Relaxed structures from a DFT study of the reaction La-O-H* + HfCl4 → La-O-HfCl3* + HCl (next cycle's ligand exchange; following O-H* + LaCp3 → O-La(C5H5)2* + CpH and then O-La(C5H5)2* + H2O → O-La(C5H5)(OH)* + CpH and then O-La(C5H5)(OH)* + H2O → O-La(OH)2* + CpH; the grafted La is bonded to two O and two OH of the surface) on α-cristobalite SiO2(101) with 4.9 single silanols per nm²

They can include metastable forms and reference structures, such as a clean host or a free molecule. Learned potentials proposed many of the starting structures, and made any amorphous part.

A slab (C5H21LaO65Si32), relaxed in r2SCAN+rVV10 with the first 40 atoms held:
124
Lattice="12.8567 0 0 -2.0524 12.6918 0 0 0 25" pbc="T T F"
H 7.08 2.814 6
H 3.353 5.987 6
H -0.375 9.16 6
H 8.755 12.333 6
H 1.73 0.184 6.474
H 10.859 3.357 6.474
H 7.132 6.53 6.474
H 3.405 9.703 6.474
O 5.86 1.102 7.332
O 2.133 4.275 7.332
O 11.262 7.448 7.332
O 7.535 10.621 7.332
Si 6.589 2.542 7.355
Si 2.862 5.715 7.355
Si -0.866 8.888 7.355
Si 8.264 12.061 7.355
Si 2.254 0.294 7.843
O 9.266 0.518 7.774
Si 11.383 3.467 7.843
O 5.539 3.691 7.774
Si 7.656 6.64 7.843
O 1.812 6.864 7.774
Si 3.929 9.813 7.843
O 10.942 10.037 7.774
O 0 2.816 7.898
O 9.129 5.989 7.898
O 5.402 9.162 7.898
O 1.675 12.335 7.898
Si 5.232 0.017 8.345
O 2.383 1.84 8.29
Si 1.505 3.19 8.345
O 11.512 5.013 8.29
Si 10.634 6.363 8.345
O 7.785 8.186 8.29
Si 6.907 9.536 8.345
O 4.058 11.358 8.29
O 7.806 2.577 8.414
O 4.078 5.75 8.414
O 0.351 8.923 8.414
O 9.48 12.096 8.414
Si 5.374 4.895 8.846
Si 9.107 1.722 8.85
O 10.408 2.677 8.865
O 6.682 5.844 8.864
Si 1.652 8.065 8.851
O 2.952 9.024 8.863
Si 10.778 11.237 8.852
O -0.773 12.188 8.865
O 5.287 0.618 9.843
O 1.528 3.817 9.831
O 10.652 6.96 9.845
O 6.924 10.191 9.82
O 5.138 4.325 10.331
O 1.47 7.493 10.348
O 10.557 10.658 10.343
O 8.922 1.164 10.357
O 0.07 2.145 11.229
O 5.513 8.468 11.203
Si 4.564 0.429 11.267
Si 0.871 3.558 11.282
O 9.203 5.329 11.334
Si 10.023 6.727 11.31
Si 6.269 9.894 11.257
O 1.719 11.709 11.277
O 3.604 1.675 11.552
O -0.147 4.767 11.622
O 9.012 7.949 11.627
O 5.204 11.065 11.624
Si 9.399 1.351 11.892
Si 5.633 4.508 11.857
Si 1.95 7.701 11.88
Si 11.053 10.852 11.873
O 7.093 3.832 12.013
O 10.867 0.746 12.139
O 3.429 7.097 12.112
O -0.339 10.202 12.066
O 5.809 6.068 12.257
O 2.057 9.27 12.262
O -1.667 12.413 12.254
O 5.721 0.404 12.442
Si 12.423 1.109 12.373
O 9.456 2.897 12.354
O 2.002 3.537 12.428
Si 8.6 4.27 12.395
O 11.185 6.733 12.429
Si 4.978 7.447 12.354
O 7.427 9.93 12.383
Si 1.189 10.625 12.363
Si 5.025 12.226 12.72
O 8.343 0.518 12.801
Si 3.35 2.709 12.808
O 4.586 3.776 12.826
Si -0.331 5.885 12.788
O 0.907 6.927 12.829
Si 8.752 9.075 12.76
O 10.01 10.086 12.845
O -0.222 1.784 13.839
O 5.195 8.169 13.803
O 1.412 11.35 13.792
O 8.692 4.993 13.851
H 6.098 8.147 14.15
H 0.686 1.787 14.175
O 3.232 1.907 14.165
O -0.467 5.199 14.243
O 8.388 8.368 14.18
O 4.716 11.593 14.204
H -0.583 4.245 14.283
H 4.757 10.633 14.302
H 7.519 2.349 14.444
H 8.804 7.52 14.37
H 8.392 4.492 14.617
H 1.28 11.031 14.732
La 4.755 0.522 15.192
H 5.444 3.866 15.264
C 6.984 2.258 15.381
C 5.895 3.05 15.81
H 8.003 0.519 16.332
O 1.682 11.545 16.282
C 7.23 1.273 16.37
C 5.457 2.543 17.051
H 1.426 11.068 17.071
C 6.286 1.449 17.399
H 4.642 2.937 17.642
H 6.214 0.86 18.303

A slab (C5H21LaO65Si32), relaxed in r2SCAN+rVV10 with the first 40 atoms held:
124
Lattice="12.8567 0 0 -2.0524 12.6918 0 0 0 25" pbc="T T F"
H 7.08 2.814 6
H 3.353 5.987 6
H -0.375 9.16 6
H 8.755 12.333 6
H 1.73 0.184 6.474
H 10.859 3.357 6.474
H 7.132 6.53 6.474
H 3.405 9.703 6.474
O 5.86 1.102 7.332
O 2.133 4.275 7.332
O 11.262 7.448 7.332
O 7.535 10.621 7.332
Si 6.589 2.542 7.355
Si 2.862 5.715 7.355
Si -0.866 8.888 7.355
Si 8.264 12.061 7.355
Si 2.254 0.294 7.843
O 9.266 0.518 7.774
Si 11.383 3.467 7.843
O 5.539 3.691 7.774
Si 7.656 6.64 7.843
O 1.812 6.864 7.774
Si 3.929 9.813 7.843
O 10.942 10.037 7.774
O 0 2.816 7.898
O 9.129 5.989 7.898
O 5.402 9.162 7.898
O 1.675 12.335 7.898
Si 5.232 0.017 8.345
O 2.383 1.84 8.29
Si 1.505 3.19 8.345
O 11.512 5.013 8.29
Si 10.634 6.363 8.345
O 7.785 8.186 8.29
Si 6.907 9.536 8.345
O 4.058 11.358 8.29
O 7.806 2.577 8.414
O 4.078 5.75 8.414
O 0.351 8.923 8.414
O 9.48 12.096 8.414
Si 5.374 4.894 8.847
Si 9.107 1.722 8.851
O 10.408 2.677 8.865
O 6.682 5.843 8.864
Si 1.651 8.065 8.851
O 2.952 9.024 8.863
Si 10.777 11.237 8.852
O -0.773 12.187 8.865
O 5.289 0.617 9.844
O 1.527 3.817 9.832
O 10.657 6.968 9.841
O 6.927 10.191 9.82
O 5.131 4.329 10.332
O 1.469 7.491 10.348
O 10.556 10.658 10.344
O 8.923 1.164 10.358
O 0.07 2.149 11.237
O 5.509 8.473 11.203
Si 4.562 0.431 11.266
Si 0.874 3.561 11.285
O 9.211 5.334 11.32
Si 10.027 6.734 11.306
Si 6.269 9.897 11.256
O 1.712 11.714 11.277
O 3.607 1.682 11.546
O -0.143 4.771 11.626
O 9.012 7.953 11.624
O 5.209 11.074 11.616
Si 9.396 1.356 11.895
Si 5.634 4.512 11.856
Si 1.95 7.703 11.88
Si 11.049 10.853 11.873
O 7.1 3.843 11.994
O 10.864 0.75 12.147
O 3.428 7.101 12.114
O -0.343 10.203 12.068
O 9.458 2.904 12.347
O 5.807 6.072 12.258
O 2.056 9.274 12.256
O -1.671 12.415 12.254
O 5.715 0.401 12.444
Si 12.421 1.111 12.378
O 2.009 3.543 12.428
Si 8.606 4.279 12.382
O 11.187 6.738 12.427
Si 4.977 7.452 12.355
O 7.424 9.931 12.384
Si 1.184 10.625 12.359
Si 5.023 12.229 12.719
O 8.334 0.53 12.807
Si 3.355 2.71 12.807
O 4.598 3.77 12.833
Si -0.33 5.89 12.79
O 0.907 6.933 12.832
Si 8.749 9.076 12.759
O 10.007 10.088 12.847
O -0.221 1.78 13.847
O 8.697 5.005 13.837
O 5.193 8.175 13.803
O 1.409 11.345 13.793
H 0.689 1.79 14.177
O 3.23 1.9 14.159
H 7.203 2.595 14.236
O -0.463 5.207 14.246
H 6.096 8.151 14.151
O 8.387 8.364 14.177
O 4.713 11.58 14.196
H -0.601 4.256 14.288
H 4.759 10.618 14.283
H 8.798 7.511 14.359
H 8.383 4.502 14.598
H 1.26 11.017 14.722
La 4.75 0.513 15.192
C 6.845 2.405 15.239
H 5.188 3.875 15.461
H 8.117 0.699 15.895
C 5.77 3.066 15.875
C 7.303 1.378 16.1
O 1.669 11.561 16.303
C 5.553 2.436 17.119
H 1.4 11.089 17.091
C 6.504 1.397 17.26
H 4.808 2.718 17.851
H 6.61 0.744 18.115

A slab (H17LaO66Si32), relaxed in r2SCAN+rVV10 with the first 40 atoms held:
116
Lattice="12.8567 0 0 -2.0524 12.6918 0 0 0 25" pbc="T T F"
H 7.08 2.814 6
H 3.353 5.987 6
H -0.375 9.16 6
H 8.755 12.333 6
H 1.73 0.184 6.474
H 10.859 3.357 6.474
H 7.132 6.53 6.474
H 3.405 9.703 6.474
O 5.86 1.102 7.332
O 2.133 4.275 7.332
O 11.262 7.448 7.332
O 7.535 10.621 7.332
Si 6.589 2.542 7.355
Si 2.862 5.715 7.355
Si -0.866 8.888 7.355
Si 8.264 12.061 7.355
Si 2.254 0.294 7.843
O 9.266 0.518 7.774
Si 11.383 3.467 7.843
O 5.539 3.691 7.774
Si 7.656 6.64 7.843
O 1.812 6.864 7.774
Si 3.929 9.813 7.843
O 10.942 10.037 7.774
O 0 2.816 7.898
O 9.129 5.989 7.898
O 5.402 9.162 7.898
O 1.675 12.335 7.898
Si 5.232 0.017 8.345
O 2.383 1.84 8.29
Si 1.505 3.19 8.345
O 11.512 5.013 8.29
Si 10.634 6.363 8.345
O 7.785 8.186 8.29
Si 6.907 9.536 8.345
O 4.058 11.358 8.29
O 7.806 2.577 8.414
O 4.078 5.75 8.414
O 0.351 8.923 8.414
O 9.48 12.096 8.414
Si 9.109 1.722 8.849
Si 10.775 11.236 8.849
O 10.407 2.678 8.863
Si 5.379 4.894 8.853
O 6.679 5.851 8.861
Si 1.65 8.064 8.853
O 2.951 9.022 8.864
O -0.774 12.186 8.866
O 5.269 0.624 9.844
O 1.528 3.812 9.833
O 10.66 7.011 9.819
O 6.902 10.188 9.825
O 5.201 4.324 10.349
O 1.46 7.481 10.347
O 10.524 10.649 10.331
O 8.943 1.147 10.351
O 9.181 5.345 11.207
O 5.44 8.527 11.232
Si 4.538 0.437 11.268
O 0.072 2.147 11.252
Si 0.869 3.562 11.283
Si 9.977 6.756 11.251
Si 6.242 9.929 11.267
O 1.706 11.71 11.267
O 3.575 1.683 11.562
O -0.157 4.774 11.6
O 8.954 7.96 11.582
O 5.22 11.134 11.645
Si 9.413 1.384 11.883
Si 5.654 4.544 11.889
Si 1.918 7.696 11.886
Si 11.031 10.833 11.856
O -0.362 10.179 12.014
O 7.129 3.933 12.147
O 3.391 7.096 12.146
O 10.866 0.759 12.182
O -1.682 12.393 12.237
O 9.516 2.948 12.255
O 5.784 6.116 12.25
O 2.023 9.264 12.255
Si 1.155 10.623 12.346
O 5.692 0.435 12.446
Si 12.432 1.098 12.391
O 2 3.574 12.433
Si 8.675 4.321 12.364
O 11.13 6.757 12.385
Si 4.936 7.481 12.376
O 7.404 9.944 12.39
Si -0.399 5.901 12.738
Si 8.721 9.068 12.742
Si 5.017 12.302 12.73
O 8.315 0.622 12.806
Si 3.347 2.732 12.814
O 4.598 3.782 12.828
O 0.863 6.908 12.828
O 9.992 10.063 12.833
O 8.92 5.029 13.813
O 5.164 8.18 13.833
O 1.332 11.338 13.772
O -0.153 1.742 13.861
O 8.37 8.329 14.149
H 0.765 1.704 14.167
O 3.214 1.951 14.181
H 9.825 4.975 14.151
O -0.757 5.193 14.162
H 6.067 8.132 14.176
O 4.711 11.704 14.231
H 8.704 7.433 14.273
H -0.315 4.363 14.371
H 4.913 10.779 14.411
H 1.16 11.057 14.738
La 4.658 0.483 15.241
O 1.437 11.49 16.203
O 5.82 1.559 16.664
H 1.132 11.028 16.983
H 6.319 2.076 17.296

A slab (H17LaO66Si32), relaxed in r2SCAN+rVV10 with the first 40 atoms held:
116
Lattice="12.8567 0 0 -2.0524 12.6918 0 0 0 25" pbc="T T F"
H 7.08 2.814 6
H 3.353 5.987 6
H -0.375 9.16 6
H 8.755 12.333 6
H 1.73 0.184 6.474
H 10.859 3.357 6.474
H 7.132 6.53 6.474
H 3.405 9.703 6.474
O 5.86 1.102 7.332
O 2.133 4.275 7.332
O 11.262 7.448 7.332
O 7.535 10.621 7.332
Si 6.589 2.542 7.355
Si 2.862 5.715 7.355
Si -0.866 8.888 7.355
Si 8.264 12.061 7.355
Si 2.254 0.294 7.843
O 9.266 0.518 7.774
Si 11.383 3.467 7.843
O 5.539 3.691 7.774
Si 7.656 6.64 7.843
O 1.812 6.864 7.774
Si 3.929 9.813 7.843
O 10.942 10.037 7.774
O 0 2.816 7.898
O 9.129 5.989 7.898
O 5.402 9.162 7.898
O 1.675 12.335 7.898
Si 5.232 0.017 8.345
O 2.383 1.84 8.29
Si 1.505 3.19 8.345
O 11.512 5.013 8.29
Si 10.634 6.363 8.345
O 7.785 8.186 8.29
Si 6.907 9.536 8.345
O 4.058 11.358 8.29
O 7.806 2.577 8.414
O 4.078 5.75 8.414
O 0.351 8.923 8.414
O 9.48 12.096 8.414
Si 9.11 1.723 8.846
Si 5.379 4.893 8.85
Si 10.775 11.237 8.849
O 10.408 2.679 8.862
O 6.678 5.851 8.861
Si 1.648 8.062 8.851
O 2.95 9.021 8.866
O -0.772 12.186 8.866
O 5.276 0.62 9.847
O 1.54 3.812 9.833
O 10.671 7.019 9.815
O 6.876 10.178 9.834
O 8.951 1.147 10.344
O 5.205 4.297 10.336
O 1.441 7.465 10.336
O 10.531 10.658 10.336
O 0.105 2.13 11.245
O 9.183 5.363 11.195
Si 9.99 6.765 11.248
Si 4.564 0.42 11.276
Si 0.889 3.551 11.283
O 5.444 8.549 11.307
Si 6.25 9.948 11.304
O 1.727 11.692 11.272
O 3.588 1.656 11.585
O -0.148 4.751 11.607
O 8.979 7.972 11.587
O 5.253 11.164 11.71
Si 9.435 1.404 11.867
Si 5.679 4.534 11.867
Si 1.93 7.654 11.868
Si 11.041 10.833 11.859
O -0.351 10.168 12.008
O 7.152 3.914 12.122
O 3.399 7.036 12.085
O 10.882 0.757 12.159
O 9.569 2.972 12.215
O 5.812 6.107 12.2
O 2.037 9.226 12.234
Si 8.693 4.323 12.343
Si 1.175 10.58 12.311
O -1.658 12.39 12.255
Si 12.445 1.093 12.384
O 2.022 3.564 12.432
O 11.146 6.747 12.379
Si 4.93 7.447 12.389
O 7.442 9.955 12.395
O 5.689 0.399 12.472
Si -0.39 5.883 12.739
O 8.33 0.695 12.806
Si 3.375 2.735 12.812
O 4.626 3.779 12.819
O 0.879 6.882 12.827
Si 8.745 9.071 12.756
O 10.02 10.065 12.847
Si 5.061 12.332 12.804
O 8.921 5.016 13.803
O 1.359 11.279 13.769
O -0.163 1.752 13.854
O 5.043 8.025 13.894
H 9.83 4.982 14.136
H 0.747 1.713 14.179
O 3.255 1.976 14.2
O -0.752 5.178 14.163
H 8.672 7.403 14.246
H 5.915 8.254 14.234
O 8.424 8.331 14.165
H -0.342 4.327 14.35
O 4.848 11.769 14.311
H 1.032 10.976 14.649
H 5.096 12.406 15.047
La 4.607 0.397 15.166
O 6.585 0.931 16.064
O 1.277 11.69 16.306
H 7.258 1.457 16.496
H 1.02 11.215 17.095

A slab (Cl4H17HfLaO66Si32), relaxed in r2SCAN+rVV10 with the first 40 atoms held:
121
Lattice="12.8567 0 0 -2.0524 12.6918 0 0 0 25" pbc="T T F"
H 7.08 2.814 6
H 3.353 5.987 6
H -0.375 9.16 6
H 8.755 12.333 6
H 1.73 0.184 6.474
H 10.859 3.357 6.474
H 7.132 6.53 6.474
H 3.405 9.703 6.474
O 5.86 1.102 7.332
O 2.133 4.275 7.332
O 11.262 7.448 7.332
O 7.535 10.621 7.332
Si 6.589 2.542 7.355
Si 2.862 5.715 7.355
Si -0.866 8.888 7.355
Si 8.264 12.061 7.355
Si 2.254 0.294 7.843
O 9.266 0.518 7.774
Si 11.383 3.467 7.843
O 5.539 3.691 7.774
Si 7.656 6.64 7.843
O 1.812 6.864 7.774
Si 3.929 9.813 7.843
O 10.942 10.037 7.774
O 0 2.816 7.898
O 9.129 5.989 7.898
O 5.402 9.162 7.898
O 1.675 12.335 7.898
Si 5.232 0.017 8.345
O 2.383 1.84 8.29
Si 1.505 3.19 8.345
O 11.512 5.013 8.29
Si 10.634 6.363 8.345
O 7.785 8.186 8.29
Si 6.907 9.536 8.345
O 4.058 11.358 8.29
O 7.806 2.577 8.414
O 4.078 5.75 8.414
O 0.351 8.923 8.414
O 9.48 12.096 8.414
Si 9.107 1.722 8.847
Si 5.377 4.895 8.84
Si 1.652 8.064 8.85
O 10.409 2.674 8.866
O 6.68 5.847 8.863
O 2.951 9.024 8.861
Si 10.777 11.236 8.853
O -0.777 12.192 8.864
O 5.287 0.64 9.837
O 10.679 7.002 9.826
O 6.914 10.194 9.822
O 1.5 3.765 9.857
O 8.915 1.157 10.349
O 5.164 4.299 10.318
O 1.49 7.455 10.332
O 10.549 10.665 10.346
Si 4.525 0.443 11.24
O 9.193 5.374 11.231
O 1.655 11.748 11.213
Si 0.89 3.594 11.343
Si 10.018 6.767 11.274
O 5.478 8.555 11.266
Si 6.274 9.957 11.28
O 0.056 2.204 11.44
O 3.604 1.721 11.549
O -0.093 4.841 11.642
O 9.008 7.986 11.595
O 5.261 11.174 11.642
Si 5.696 4.541 11.822
Si 9.395 1.386 11.876
Si 1.987 7.735 11.85
Si 11.074 10.839 11.869
O 7.152 3.86 12.009
O -0.323 10.19 12.031
O 10.835 0.715 12.14
O 5.861 6.111 12.15
O 3.445 7.094 12.124
O 2.107 9.313 12.131
O 9.543 2.949 12.257
Si 8.671 4.311 12.33
Si 1.207 10.644 12.344
O -1.665 12.405 12.263
O 2.069 3.624 12.449
O 11.162 6.749 12.415
Si 4.995 7.46 12.369
O 7.447 9.974 12.392
O 5.64 0.389 12.459
Si 12.385 1.061 12.456
Si 5.001 12.316 12.74
O 8.281 0.665 12.816
Si 3.417 2.782 12.79
O 4.674 3.818 12.828
Si -0.32 5.977 12.779
O 0.922 7.01 12.828
Si 8.759 9.092 12.752
O 10.033 10.082 12.855
O 8.805 5.048 13.773
O 1.42 11.258 13.794
O 5.221 8.044 13.864
O 12.613 1.496 14.017
O 3.366 2.004 14.171
O -0.528 5.306 14.244
H 6.134 8.093 14.176
O 8.398 8.35 14.156
O 4.664 11.718 14.23
H 8.775 7.473 14.297
H 11.954 2.068 14.426
H 9.061 4.493 14.522
H 6.474 2.514 14.716
H 5.349 11.266 14.744
H 0.265 5.155 14.762
La 4.319 0.193 15.009
H 1.329 0.854 15.2
O 6.39 1.78 15.335
Cl 9.485 2.521 15.59
O 1.832 0.265 15.791
H -0.76 12.163 15.858
Cl 7.041 11.88 16.325
Hf 7.782 1.149 16.615
Cl 3.835 12.395 17.436
Cl 7.887 2.238 18.659

A slab (Cl4H17HfLaO66Si32), relaxed in r2SCAN+rVV10 with the first 40 atoms held:
121
Lattice="12.8567 0 0 -2.0524 12.6918 0 0 0 25" pbc="T T F"
H 7.08 2.814 6
H 3.353 5.987 6
H -0.375 9.16 6
H 8.755 12.333 6
H 1.73 0.184 6.474
H 10.859 3.357 6.474
H 7.132 6.53 6.474
H 3.405 9.703 6.474
O 5.86 1.102 7.332
O 2.133 4.275 7.332
O 11.262 7.448 7.332
O 7.535 10.621 7.332
Si 6.589 2.542 7.355
Si 2.862 5.715 7.355
Si -0.866 8.888 7.355
Si 8.264 12.061 7.355
Si 2.254 0.294 7.843
O 9.266 0.518 7.774
Si 11.383 3.467 7.843
O 5.539 3.691 7.774
Si 7.656 6.64 7.843
O 1.812 6.864 7.774
Si 3.929 9.813 7.843
O 10.942 10.037 7.774
O 0 2.816 7.898
O 9.129 5.989 7.898
O 5.402 9.162 7.898
O 1.675 12.335 7.898
Si 5.232 0.017 8.345
O 2.383 1.84 8.29
Si 1.505 3.19 8.345
O 11.512 5.013 8.29
Si 10.634 6.363 8.345
O 7.785 8.186 8.29
Si 6.907 9.536 8.345
O 4.058 11.358 8.29
O 7.806 2.577 8.414
O 4.078 5.75 8.414
O 0.351 8.923 8.414
O 9.48 12.096 8.414
Si 9.108 1.725 8.843
Si 1.646 8.064 8.849
Si 10.775 11.235 8.849
O 10.411 2.675 8.866
Si 5.379 4.898 8.85
O 6.683 5.849 8.863
O 2.954 9.014 8.864
O -0.777 12.191 8.864
O 10.666 7.011 9.819
O 6.973 10.18 9.82
O 5.303 0.601 9.859
O 1.486 3.751 9.863
O 8.905 1.168 10.342
O 1.422 7.462 10.326
O 10.534 10.645 10.33
O 5.186 4.37 10.361
O 5.543 8.466 11.193
O 1.687 11.656 11.183
Si 4.573 0.341 11.277
O 9.298 5.305 11.258
Si 10.057 6.738 11.281
Si 6.324 9.88 11.254
Si 0.91 3.547 11.363
O 0.086 2.148 11.453
O 3.661 1.614 11.626
O 8.999 7.903 11.649
O 5.26 11.059 11.582
O -0.084 4.771 11.709
Si 1.965 7.679 11.835
Si 11.077 10.797 11.846
Si 9.383 1.343 11.872
Si 5.708 4.546 11.882
O 7.187 3.921 12.036
O 3.44 7.026 11.968
O -0.323 10.13 11.973
O 10.827 0.656 12.09
O 2.106 9.245 12.184
O 9.53 2.882 12.337
Si 4.949 7.46 12.312
Si 1.196 10.583 12.322
O -1.657 12.36 12.252
Si 12.369 1.004 12.434
O 2.118 3.552 12.429
Si 8.722 4.283 12.377
O 5.819 6.101 12.35
O 11.23 6.773 12.381
O 7.459 9.901 12.399
O 5.666 0.199 12.511
Si 5.052 12.176 12.716
O 8.259 0.59 12.764
Si 3.45 2.717 12.822
O 4.704 3.751 12.845
Si -0.307 5.936 12.819
Si 8.782 9.037 12.783
O 10.045 10.045 12.837
O 0.974 6.919 12.853
O 5.065 8.332 13.696
O 1.349 11.236 13.764
O 8.955 4.904 13.864
O 12.512 1.457 14.006
H 8.696 5.818 14.035
H 5.098 10.38 14.074
O 3.362 1.981 14.228
O 8.566 8.248 14.182
O 5.063 11.353 14.167
O -0.518 5.34 14.306
H 11.688 1.569 14.494
H 11.438 5.096 14.538
H 4.968 7.911 14.554
H 8.085 8.708 14.886
La 3.954 0.095 15.186
H 0.921 0.774 15.155
H 6.696 1.658 15.425
Cl 9.554 0.56 15.616
O 6.341 0.786 15.627
O 1.453 0.223 15.77
H -1.168 12.167 15.98
Cl 6.671 9.86 16.325
Hf 5.571 12.029 16.347
Cl 3.383 10.84 16.808
Cl 5.757 12.652 18.585

A slab (Cl4H17HfLaO66Si32), relaxed in r2SCAN+rVV10 with the first 40 atoms held:
121
Lattice="12.8567 0 0 -2.0524 12.6918 0 0 0 25" pbc="T T F"
H 7.08 2.814 6
H 3.353 5.987 6
H -0.375 9.16 6
H 8.755 12.333 6
H 1.73 0.184 6.474
H 10.859 3.357 6.474
H 7.132 6.53 6.474
H 3.405 9.703 6.474
O 5.86 1.102 7.332
O 2.133 4.275 7.332
O 11.262 7.448 7.332
O 7.535 10.621 7.332
Si 6.589 2.542 7.355
Si 2.862 5.715 7.355
Si -0.866 8.888 7.355
Si 8.264 12.061 7.355
Si 2.254 0.294 7.843
O 9.266 0.518 7.774
Si 11.383 3.467 7.843
O 5.539 3.691 7.774
Si 7.656 6.64 7.843
O 1.812 6.864 7.774
Si 3.929 9.813 7.843
O 10.942 10.037 7.774
O 0 2.816 7.898
O 9.129 5.989 7.898
O 5.402 9.162 7.898
O 1.675 12.335 7.898
Si 5.232 0.017 8.345
O 2.383 1.84 8.29
Si 1.505 3.19 8.345
O 11.512 5.013 8.29
Si 10.634 6.363 8.345
O 7.785 8.186 8.29
Si 6.907 9.536 8.345
O 4.058 11.358 8.29
O 7.806 2.577 8.414
O 4.078 5.75 8.414
O 0.351 8.923 8.414
O 9.48 12.096 8.414
Si 9.109 1.723 8.849
Si 5.375 4.894 8.842
O 10.408 2.677 8.864
O 6.679 5.846 8.864
Si 1.651 8.064 8.853
O 2.952 9.023 8.861
Si 10.776 11.236 8.853
O -0.775 12.189 8.864
O 5.29 0.628 9.843
O 1.524 3.804 9.84
O 10.671 6.999 9.825
O 6.906 10.179 9.83
O 5.154 4.293 10.32
O 1.475 7.467 10.339
O 10.535 10.667 10.344
O 8.935 1.166 10.359
Si 4.526 0.411 11.24
O 9.146 5.387 11.22
O 1.676 11.706 11.217
O 0.065 2.156 11.274
Si 0.87 3.567 11.295
Si 10.004 6.764 11.271
O 5.46 8.542 11.281
Si 6.264 9.939 11.286
O 3.59 1.676 11.549
O -0.139 4.782 11.633
O 9.008 7.994 11.593
O 5.261 11.169 11.645
Si 5.654 4.523 11.836
Si 9.403 1.412 11.889
Si 1.946 7.714 11.872
Si 11.051 10.85 11.868
O 7.114 3.852 12.042
O -0.348 10.197 12.033
O 3.412 7.085 12.131
O 10.844 0.761 12.186
O 5.812 6.09 12.175
O 2.063 9.287 12.194
O 9.517 2.979 12.263
Si 8.633 4.332 12.329
O -1.685 12.413 12.262
Si 12.408 1.108 12.403
O 2.014 3.546 12.439
O 11.148 6.72 12.405
Si 4.959 7.45 12.383
O 7.433 9.96 12.403
Si 1.181 10.634 12.361
O 5.642 0.371 12.466
Si 5.019 12.317 12.739
O 8.286 0.676 12.817
Si 3.374 2.733 12.787
O 4.626 3.775 12.826
Si -0.346 5.916 12.782
O 0.879 6.967 12.822
Si 8.752 9.088 12.758
O 10.014 10.095 12.859
O 8.78 5.094 13.76
O 1.363 11.285 13.804
O -0.236 1.752 13.883
O 5.182 8.036 13.877
H 0.674 1.958 14.13
O 3.285 1.939 14.164
H 6.093 8.096 14.191
O 8.409 8.339 14.16
O 4.692 11.729 14.238
H 12.009 4.377 14.327
O -0.457 5.252 14.251
H 8.766 7.45 14.279
H 8.928 4.536 14.537
H 6.533 2.55 14.683
H 5.413 11.416 14.807
La 4.423 0.202 14.98
O 6.396 1.855 15.338
H -0.065 11.483 15.415
Cl 9.423 2.696 15.677
O 0.218 12.065 16.137
Cl 6.995 12.044 16.413
H -0.57 12.378 16.588
Hf 7.756 1.321 16.705
Cl 3.792 12.569 17.497
Cl 7.824 2.417 18.751

A slab (Cl4H17HfLaO66Si32), relaxed in r2SCAN+rVV10 with the first 40 atoms held:
121
Lattice="12.8567 0 0 -2.0524 12.6918 0 0 0 25" pbc="T T F"
H 7.08 2.814 6
H 3.353 5.987 6
H -0.375 9.16 6
H 8.755 12.333 6
H 1.73 0.184 6.474
H 10.859 3.357 6.474
H 7.132 6.53 6.474
H 3.405 9.703 6.474
O 5.86 1.102 7.332
O 2.133 4.275 7.332
O 11.262 7.448 7.332
O 7.535 10.621 7.332
Si 6.589 2.542 7.355
Si 2.862 5.715 7.355
Si -0.866 8.888 7.355
Si 8.264 12.061 7.355
Si 2.254 0.294 7.843
O 9.266 0.518 7.774
Si 11.383 3.467 7.843
O 5.539 3.691 7.774
Si 7.656 6.64 7.843
O 1.812 6.864 7.774
Si 3.929 9.813 7.843
O 10.942 10.037 7.774
O 0 2.816 7.898
O 9.129 5.989 7.898
O 5.402 9.162 7.898
O 1.675 12.335 7.898
Si 5.232 0.017 8.345
O 2.383 1.84 8.29
Si 1.505 3.19 8.345
O 11.512 5.013 8.29
Si 10.634 6.363 8.345
O 7.785 8.186 8.29
Si 6.907 9.536 8.345
O 4.058 11.358 8.29
O 7.806 2.577 8.414
O 4.078 5.75 8.414
O 0.351 8.923 8.414
O 9.48 12.096 8.414
Si 9.109 1.723 8.846
Si 1.65 8.062 8.849
Si 10.776 11.236 8.849
O 10.409 2.676 8.864
Si 5.376 4.891 8.851
O 6.678 5.847 8.863
O 2.949 9.025 8.863
O -0.772 12.186 8.866
O 5.3 0.616 9.844
O 1.512 3.81 9.837
O 10.676 7.025 9.813
O 6.892 10.182 9.832
O 8.925 1.154 10.345
O 5.178 4.299 10.338
O 1.469 7.466 10.335
O 10.543 10.65 10.334
O 9.228 5.343 11.174
Si 4.558 0.438 11.256
O 0.106 2.157 11.308
Si 0.886 3.581 11.31
Si 10.019 6.756 11.257
O 5.473 8.529 11.288
Si 6.268 9.932 11.298
O 1.699 11.727 11.267
O 3.617 1.703 11.526
O 8.99 7.955 11.599
O -0.128 4.79 11.657
O 5.258 11.145 11.695
Si 9.435 1.396 11.863
Si 5.687 4.516 11.859
Si 1.962 7.686 11.861
Si 11.047 10.839 11.858
O -0.344 10.175 12.027
O 10.875 0.727 12.112
O 7.158 3.872 12.063
O 3.429 7.068 12.103
O 9.556 2.956 12.237
O 5.831 6.084 12.208
O 2.078 9.269 12.189
O -1.657 12.396 12.241
Si 8.693 4.322 12.312
Si 1.181 10.596 12.3
Si 12.425 1.088 12.405
O 2.059 3.591 12.421
O 11.171 6.753 12.385
Si 4.971 7.44 12.39
O 7.448 9.948 12.4
O 5.677 0.391 12.463
O 8.336 0.66 12.807
Si 3.384 2.731 12.787
Si -0.344 5.934 12.794
O 0.909 6.956 12.833
Si 8.758 9.063 12.757
O 10.028 10.064 12.842
Si 5.047 12.335 12.752
O 4.662 3.76 12.855
O 8.946 5.12 13.7
O 1.385 11.276 13.775
O 12.56 1.679 13.904
O 5.149 8.036 13.883
O 3.264 1.911 14.137
H 0.586 1.862 14.245
O 8.418 8.347 14.174
O -0.473 5.319 14.279
H 8.836 7.496 14.348
H 6.036 8.021 14.263
O 4.73 11.828 14.286
H 11.623 4.764 14.472
H 8.442 4.905 14.501
H 0.966 10.967 14.601
H 5.454 11.62 14.885
H 5.325 3.339 15.072
La 4.597 0.409 15.198
O 5.68 2.626 15.62
Cl 9.339 2.478 15.907
Cl 7.133 5.214 16.198
O 1.219 11.847 16.359
Hf 7.24 2.892 16.852
H 0.759 11.54 17.141
Cl 6.767 0.467 17.255
Cl 7.096 3.349 19.131
